Relaxed surfaces of MgP2O6 (C2/c)

Miller indices refer to the conventional cell with roughly a = 9.7 Å, b = 8.9 Å, c = 5.0 Å, beta = 108.3°. A slab's termination, or an adsorbate's site, needn't be the most stable one. Unless it was free, the lattice is the bulk crystal's, which may come from another functional.

A (110) slab (4 Mg, 24 O and 8 P atoms), relaxed in r2SCAN:
36
Lattice="4.9924 0 0 1.4895 6.3776 0 0 0 26.3735" pbc="T T F"
O 2.907 0.881 7.022
O 3.168 3.479 7.277
Mg 3.628 5.421 7.66
P 2.976 2.11 7.867
O 2.002 6.361 8.151
O 1.647 2.177 8.777
O 4.151 1.962 8.961
P 0.486 1.099 9.142
O 4.472 5.442 9.405
O 0.599 0.772 10.585
P 4.421 4.963 10.804
O 3.136 4.018 10.926
O 5.638 3.956 10.995
O 4.401 5.961 11.924
P 1.925 3.902 11.958
Mg 1.25 0.684 12.461
O 1.969 2.558 12.571
O 1.904 5.125 12.83
O 4.578 1.252 13.544
O 4.513 3.82 13.803
Mg 5.232 5.693 13.913
O 2.081 0.416 14.449
P 4.557 2.476 14.416
O 0.844 2.422 15.379
O 3.346 2.36 15.447
P 2.061 1.415 15.57
O 5.883 5.605 15.788
O 2.009 0.936 16.969
P 5.996 5.279 17.231
O 2.33 4.416 17.412
O 4.835 4.2 17.597
O 4.48 0.016 18.223
P 3.506 4.267 18.506
Mg 2.853 0.956 18.714
O 3.314 2.899 19.097
O 3.575 5.497 19.352

A (110) slab (4 Mg, 24 O and 8 P atoms), relaxed in r2SCAN:
36
Lattice="4.9924 0 0 1.4895 6.3776 0 0 0 28.2781" pbc="T T F"
O 2.749 5.555 7.159
P 2.846 4.884 8.436
O 4.128 3.899 8.535
O 1.654 3.783 8.634
P 5.354 3.707 9.525
O 2.835 5.725 9.719
O 5.281 2.337 10.112
Mg 4.804 0.427 10.388
O 5.349 4.897 10.475
O 3.076 1.016 11.314
Mg 3.731 5.423 11.601
O 3.008 3.569 11.687
O 0.594 0.137 12.248
P 3.062 2.204 12.239
O 4.347 2.11 13.196
O 1.852 2.05 13.268
P 0.572 1.103 13.402
O 4.462 5.522 13.492
O 0.53 0.588 14.786
P 4.421 5.008 14.876
O 3.141 4.061 15.01
O 5.638 4 15.082
P 1.931 3.906 16.039
O 4.398 5.974 16.03
O 1.984 2.541 16.591
Mg 1.262 0.688 16.677
O 1.917 5.094 16.964
O 4.636 1.213 17.803
Mg 5.181 5.683 17.89
O 4.704 3.773 18.166
O 2.158 0.385 18.559
P 4.631 2.404 18.753
O 3.338 2.327 19.644
O 0.864 2.212 19.743
P 2.146 1.227 19.842
O 2.243 0.556 21.119
